Relaxed structures: P4/mmm MnGa(101) on Pnnm CaBr2(110)

3 cells of MnGa(101) on 2 of CaBr2(110), with [010] along [001]; the film is strained by +4.4% and +4.3% in the plane and −4.8% along its normal. The learned potential PET-MAD placed the film on the substrate, for up to three pairs of terminations. DFT then relaxed up to 6 Å on each side of the interface, with the rest of the substrate held and the rest of the film rigid, and the same atoms of each slab alone.

The interface (32 Br, 16 Ca, 36 Ga and 36 Mn atoms), relaxed in r2SCAN+rVV10:
120
Lattice="8.6662 0 0 0 9.5426 0 0 0 43.2" pbc="T T F"
Br 4.332 9.337 6.649
Br 8.665 9.337 6.649
Br 2.167 5.943 7.88
Br 6.5 5.943 7.88
Ca 2.165 8.947 8.391
Ca 6.498 8.947 8.391
Ca 0.002 4.182 8.621
Ca 4.335 4.182 8.621
Br 2.17 2.339 8.945
Br 6.503 2.339 8.945
Br 4.332 8.627 10.382
Br 8.665 8.627 10.382
Br 0 4.705 11.378
Br 4.333 4.705 11.378
Br 2.167 1.468 12.995
Br 6.5 1.468 12.995
Ca 2.167 4.346 13.239
Ca 6.5 4.346 13.239
Ca 0 9.117 13.239
Ca 4.333 9.117 13.239
Br 2.167 7.224 13.484
Br 6.5 7.224 13.484
Br 0 4.186 15.142
Br 4.333 4.186 15.142
Br 0 9.49 16.104
Br 4.333 9.49 16.104
Br 2.167 6.452 17.762
Br 6.5 6.452 17.762
Ca 0 4.559 18.006
Ca 4.333 4.559 18.006
Ca 2.167 9.33 18.006
Ca 6.5 9.33 18.006
Br 2.167 2.665 18.25
Br 6.5 2.665 18.25
Br 8.648 8.97 19.912
Br 4.346 9.053 19.939
Br 4.552 5.128 20.806
Br 8.444 5.113 20.827
Br 2.087 1.688 21.909
Br 6.565 1.825 22.222
Ca 2.169 4.663 22.191
Ca 4.313 0.156 22.924
Ca 8.663 9.522 22.877
Ca 6.5 4.717 23.01
Br 6.445 7.654 23.067
Br 2.177 7.54 23.152
Br 4.061 3.644 24.066
Br 0.325 3.794 24.233
Ga 0.392 0.56 26.339
Ga 3.452 0.571 26.347
Mn 1.938 7.84 26.261
Ga 6.247 0.617 26.379
Mn 1.913 2.77 26.512
Mn 4.814 2.972 26.503
Mn 7.677 2.964 26.524
Ga 6.263 5.44 26.478
Mn 7.671 7.813 26.522
Ga 0.481 5.594 26.597
Ga 3.369 5.556 26.588
Mn 4.826 7.799 26.569
Mn 1.919 0.002 28.64
Mn 1.923 4.679 28.641
Ga 0.456 2.34 28.688
Ga 3.391 2.347 28.684
Ga 6.244 2.364 28.693
Mn 7.716 4.749 28.691
Mn 4.806 4.761 28.683
Ga 6.261 7.105 28.712
Ga 3.358 7.16 28.748
Mn 4.816 9.534 28.734
Mn 7.696 9.532 28.725
Ga 0.478 7.182 28.771
Mn 1.922 1.735 30.847
Ga 0.48 4.13 30.844
Ga 3.368 4.13 30.839
Ga 6.253 4.131 30.841
Mn 4.813 1.734 30.867
Mn 7.695 1.742 30.862
Mn 1.921 6.485 30.873
Mn 4.813 6.5 30.881
Mn 7.697 6.498 30.884
Ga 0.494 8.894 30.863
Ga 3.346 8.886 30.856
Ga 6.258 8.886 30.866
Ga 0.477 1.11 33.018
Ga 3.366 1.11 33.018
Ga 6.254 1.11 33.018
Mn 1.921 3.496 33.018
Mn 4.81 3.496 33.018
Mn 7.699 3.496 33.018
Ga 0.477 5.881 33.018
Ga 3.366 5.881 33.018
Ga 6.254 5.881 33.018
Mn 1.921 8.267 33.018
Mn 4.81 8.267 33.018
Mn 7.699 8.267 33.018
Mn 1.921 0.47 35.114
Mn 4.81 0.47 35.114
Mn 7.699 0.47 35.114
Ga 0.477 2.856 35.114
Ga 3.366 2.856 35.114
Ga 6.254 2.856 35.114
Mn 1.921 5.241 35.114
Mn 4.81 5.241 35.114
Mn 7.699 5.241 35.114
Ga 0.477 7.627 35.114
Ga 3.366 7.627 35.114
Ga 6.254 7.627 35.114
Mn 1.921 2.215 37.211
Mn 4.81 2.215 37.211
Mn 7.699 2.215 37.211
Ga 0.477 4.601 37.211
Ga 3.366 4.601 37.211
Ga 6.254 4.601 37.211
Mn 1.921 6.987 37.211
Mn 4.81 6.987 37.211
Mn 7.699 6.987 37.211
Ga 0.477 9.372 37.211
Ga 3.366 9.372 37.211
Ga 6.254 9.372 37.211

The strained slab of P4/mmm MnGa(101) alone (36 Ga and 36 Mn atoms), relaxed in r2SCAN+rVV10:
72
Lattice="8.6662 0 0 0 9.5426 0 0 0 24" pbc="T T F"
Ga 0.465 0.592 6.475
Ga 3.354 0.592 6.476
Ga 6.243 0.592 6.476
Ga 0.465 5.363 6.475
Ga 3.354 5.363 6.476
Ga 6.243 5.363 6.476
Mn 1.91 2.929 6.596
Mn 4.798 2.929 6.596
Mn 7.687 2.929 6.596
Mn 1.91 7.701 6.596
Mn 4.798 7.701 6.596
Mn 7.687 7.701 6.596
Ga 0.465 2.283 8.772
Ga 3.354 2.283 8.772
Ga 6.243 2.283 8.772
Mn 1.91 4.698 8.773
Mn 4.798 4.698 8.773
Mn 7.687 4.698 8.773
Ga 0.465 7.054 8.772
Ga 3.354 7.054 8.772
Ga 6.243 7.054 8.772
Mn 1.91 9.469 8.773
Mn 4.798 9.469 8.773
Mn 7.687 9.469 8.773
Mn 1.91 1.667 10.921
Mn 4.798 1.667 10.921
Mn 7.687 1.667 10.921
Ga 0.465 4.058 10.912
Ga 3.354 4.058 10.912
Ga 6.243 4.058 10.912
Mn 1.91 6.439 10.921
Mn 4.798 6.439 10.921
Mn 7.687 6.439 10.921
Ga 0.465 8.83 10.912
Ga 3.354 8.83 10.912
Ga 6.243 8.83 10.912
Ga 0.465 1.042 13.048
Ga 3.354 1.042 13.048
Ga 6.243 1.042 13.048
Mn 1.91 3.428 13.048
Mn 4.798 3.428 13.048
Mn 7.687 3.428 13.048
Ga 0.465 5.813 13.048
Ga 3.354 5.813 13.048
Ga 6.243 5.813 13.048
Mn 1.91 8.199 13.048
Mn 4.798 8.199 13.048
Mn 7.687 8.199 13.048
Mn 1.91 0.402 15.144
Mn 4.798 0.402 15.144
Mn 7.687 0.402 15.144
Ga 0.465 2.788 15.144
Ga 3.354 2.788 15.144
Ga 6.243 2.788 15.144
Mn 1.91 5.173 15.144
Mn 4.798 5.173 15.144
Mn 7.687 5.173 15.144
Ga 0.465 7.559 15.144
Ga 3.354 7.559 15.144
Ga 6.243 7.559 15.144
Mn 1.91 2.147 17.241
Mn 4.798 2.147 17.241
Mn 7.687 2.147 17.241
Ga 0.465 4.533 17.241
Ga 3.354 4.533 17.241
Ga 6.243 4.533 17.241
Mn 1.91 6.919 17.241
Mn 4.798 6.919 17.241
Mn 7.687 6.919 17.241
Ga 0.465 9.305 17.241
Ga 3.354 9.305 17.241
Ga 6.243 9.305 17.241
